Relaxed structures: I41/a SrWO4(101) on Fd-3m Ge(111)

2 cells of SrWO4(101) on 5 of Ge(111), with [11-1] along [1-21]; the film is strained by +2.5% and −3.9% in the plane and +1.0% along its normal. The learned potential PET-MAD placed the film on the substrate, for up to three pairs of terminations. DFT then relaxed up to 6 Å on each side of the interface, with the rest of the substrate held and the rest of the film rigid, and the same atoms of each slab alone.

The interface (70 Ge, 5 H, 64 O, 16 Sr and 16 W atoms), relaxed in r2SCAN+rVV10:
171
Lattice="0 6.9296 0 -10.002 -3.4648 0 0 0 57.6" pbc="T T F"
H -7.991 -2.309 7.279
H -9.992 1.156 7.279
H -5.991 1.156 7.279
H -1.99 1.156 7.279
H -3.99 4.621 7.279
Ge -7.993 -2.308 8.821
Ge -9.993 1.157 8.821
Ge -5.992 1.157 8.821
Ge -1.992 1.157 8.821
Ge -3.992 4.622 8.821
Ge -9.994 -1.153 9.6
Ge -5.993 -1.153 9.6
Ge -7.994 2.312 9.6
Ge -3.993 2.312 9.6
Ge -1.992 5.776 9.6
Ge -9.995 -1.154 12.045
Ge -5.994 -1.154 12.045
Ge -7.994 2.31 12.045
Ge -3.993 2.311 12.045
Ge -1.993 5.775 12.045
Ge -7.995 0 12.867
Ge -3.994 0 12.867
Ge -9.995 3.465 12.867
Ge -5.994 3.465 12.867
Ge -1.993 3.465 12.867
Ge -8.002 0 15.316
Ge -4.001 0 15.316
Ge 0 0 15.316
Ge -6.001 3.465 15.316
Ge -2 3.465 15.316
Ge -8.002 -2.31 16.133
Ge -6.001 1.155 16.133
Ge -2 1.155 16.133
Ge -4.001 4.62 16.133
Ge 0 4.62 16.133
Ge -8.002 -2.31 18.583
Ge -6.001 1.155 18.583
Ge -2 1.155 18.583
Ge -4.001 4.62 18.583
Ge 0 4.62 18.583
Ge -6.001 -1.155 19.399
Ge -8.002 2.31 19.399
Ge -4.001 2.31 19.399
Ge 0 2.31 19.399
Ge -2 5.775 19.399
Ge -6.001 -1.155 21.849
Ge -8.002 2.31 21.849
Ge -4.001 2.31 21.849
Ge 0 2.31 21.849
Ge -2 5.775 21.849
Ge -8.002 0 22.666
Ge -4.001 0 22.666
Ge 0 0 22.666
Ge -6.001 3.465 22.666
Ge -2 3.465 22.666
Ge -7.984 0.008 25.144
Ge -4.018 -0.039 25.137
Ge -0.012 0.001 25.11
Ge -5.981 3.445 25.122
Ge -2.017 3.471 25.123
Ge -7.994 -2.335 25.885
Ge -2.022 1.151 25.881
Ge -0.005 4.623 25.914
Ge -5.982 1.164 26.012
Ge -4.004 4.59 26.014
Ge -8.028 -2.195 28.349
Ge -1.963 1.14 28.323
Ge -0.082 4.63 28.402
Ge -5.956 1.052 28.541
Ge -4.056 4.701 28.509
Ge -7.999 2.345 28.861
Ge -0.07 2.355 29.197
Ge -3.898 2.319 29.266
Ge -1.998 5.837 29.29
Ge -6.109 -1.223 29.497
O -3.548 2.004 31.175
O -8.355 0.118 31.691
Sr -9.001 -2.276 31.844
Sr -4.12 -0.544 31.801
O -7.487 2.768 32.125
O -2.517 4.525 32.165
W -2.704 2.858 32.634
O -5.31 4.413 32.599
O -0.342 6.176 32.574
W -7.576 1.158 32.87
O -1.065 2.234 32.908
O -5.901 0.53 33.115
O -2.839 0.069 33.772
O -7.805 -1.726 33.894
W -6.195 4.446 34.123
W -1.241 6.214 34.082
O -3.552 2.807 34.191
O -8.524 1.149 34.4
O -6.379 2.834 34.874
O -1.43 4.614 34.864
O -5.198 -1.525 35.25
O -0.261 0.271 35.2
Sr -9.777 -0.775 35.325
Sr -4.741 0.909 35.359
Sr -8.315 2.549 36.55
Sr -3.299 4.272 36.563
O -7.824 -1.951 36.707
O -2.81 -0.224 36.697
O -6.677 0.611 37.069
O -1.676 2.343 37.069
O -9.54 0.549 37.46
O -4.539 2.282 37.46
W -6.827 -0.999 37.83
W -1.826 0.733 37.83
O -5.216 -1.723 38.093
O -0.215 0.01 38.093
O -7.003 3.08 38.764
O -2.002 4.813 38.764
W -5.394 2.352 39.027
W -0.394 4.084 39.027
O -7.683 -0.931 39.397
O -2.682 0.802 39.397
O -5.547 0.742 39.788
O -0.546 2.474 39.788
O -9.432 1.579 40.176
O -4.431 3.312 40.176
Sr -8.908 -2.928 40.297
Sr -3.907 -1.195 40.297
Sr -7.451 0.455 41.53
Sr -2.45 2.187 41.53
O -6.92 2.877 41.643
O -1.919 4.61 41.643
O -5.814 -1.481 42.036
O -0.814 0.252 42.036
O -8.678 -1.542 42.427
O -3.677 0.191 42.427
W -5.964 3.839 42.797
W -0.963 5.571 42.797
O -9.355 1.383 43.06
O -4.354 3.116 43.06
O -6.141 0.989 43.731
O -1.139 2.721 43.731
W -9.533 -1.472 43.994
W -4.532 0.261 43.994
O -6.821 3.908 44.364
O -1.82 5.64 44.364
O -9.685 -3.082 44.755
O -4.684 -1.349 44.755
O -8.569 -0.512 45.143
O -3.568 1.22 45.143
Sr -8.046 1.911 45.264
Sr -3.045 3.643 45.264
Sr -6.601 -1.682 46.494
Sr -1.6 0.05 46.494
O -6.15 0.767 46.624
O -1.149 2.499 46.624
O -9.953 1.603 46.987
O -4.952 3.336 46.987
O -7.811 3.323 47.526
O -2.81 5.056 47.526
W -5.133 1.722 47.733
W -0.132 3.454 47.733
O -8.515 -0.749 47.944
O -3.514 0.984 47.944
O -5.453 -1.308 48.764
O -0.452 0.424 48.764
W -8.767 3.318 49.049
W -3.766 5.05 49.049
O -5.923 1.688 49.309
O -0.922 3.42 49.309
O -8.795 1.695 49.755
O -3.794 3.427 49.755
Sr -7.304 -0.224 49.967
Sr -2.304 1.508 49.967
O -8.088 -2.523 50.272
O -3.087 -0.791 50.272

The strained slab of I41/a SrWO4(101) alone (64 O, 16 Sr and 16 W atoms), relaxed in r2SCAN+rVV10:
96
Lattice="0 6.9296 0 -10.002 -3.4648 0 0 0 32" pbc="T T F"
O -8.287 0.06 6.657
O -3.287 1.793 6.657
Sr -9.061 -2.251 6.944
Sr -4.061 -0.518 6.944
O -7.568 2.763 7.18
O -2.568 4.496 7.181
O -5.436 4.497 7.595
O -0.435 6.23 7.595
W -7.597 1.137 7.882
W -2.596 2.869 7.883
O -5.912 0.559 8.156
O -0.911 2.291 8.156
O -7.853 -1.728 8.969
O -2.852 0.005 8.969
W -6.233 4.459 9.168
W -1.232 6.191 9.168
O -8.561 1.12 9.397
O -3.56 2.853 9.398
O -6.417 2.838 9.906
O -1.416 4.57 9.906
O -5.229 -1.514 10.288
O -0.228 0.219 10.287
Sr -9.764 -0.8 10.442
Sr -4.763 0.932 10.442
Sr -8.314 2.54 11.629
Sr -3.313 4.272 11.629
O -7.82 -1.959 11.799
O -2.819 -0.227 11.799
O -6.686 0.613 12.163
O -1.685 2.345 12.163
O -9.549 0.551 12.555
O -4.548 2.284 12.555
W -6.835 -0.997 12.925
W -1.834 0.735 12.925
O -5.225 -1.721 13.187
O -0.224 0.012 13.187
O -7.012 3.082 13.859
O -2.011 4.814 13.859
W -5.403 2.354 14.121
W -0.402 4.086 14.121
O -7.692 -0.929 14.491
O -2.691 0.804 14.491
O -5.556 0.744 14.883
O -0.555 2.476 14.883
O -9.44 1.581 15.271
O -4.439 3.314 15.271
Sr -8.917 -2.926 15.391
Sr -3.916 -1.193 15.391
Sr -7.46 0.457 16.624
Sr -2.459 2.189 16.624
O -6.929 2.879 16.737
O -1.928 4.612 16.737
O -5.823 -1.479 17.13
O -0.822 0.254 17.13
O -8.687 -1.54 17.521
O -3.686 0.192 17.521
W -5.973 3.841 17.892
W -0.972 5.573 17.892
O -9.364 1.385 18.154
O -4.363 3.117 18.154
O -6.149 0.991 18.826
O -1.148 2.723 18.826
W -9.542 -1.47 19.088
W -4.541 0.262 19.088
O -6.83 3.91 19.458
O -1.829 5.642 19.458
O -9.694 -3.08 19.849
O -4.693 -1.347 19.849
O -8.578 -0.51 20.237
O -3.577 1.222 20.237
Sr -8.054 1.912 20.358
Sr -3.053 3.645 20.358
Sr -6.61 -1.681 21.588
Sr -1.609 0.052 21.588
O -6.159 0.768 21.718
O -1.158 2.501 21.718
O -9.961 1.605 22.082
O -4.96 3.338 22.082
O -7.82 3.325 22.621
O -2.819 5.058 22.621
W -5.142 1.724 22.827
W -0.141 3.456 22.827
O -8.524 -0.747 23.038
O -3.522 0.986 23.038
O -5.462 -1.306 23.858
O -0.461 0.426 23.858
W -8.775 3.32 24.144
W -3.774 5.052 24.144
O -5.932 1.69 24.404
O -0.931 3.422 24.404
O -8.804 1.696 24.85
O -3.803 3.429 24.85
Sr -7.313 -0.222 25.061
Sr -2.312 1.51 25.061
O -8.097 -2.522 25.366
O -3.096 -0.789 25.366
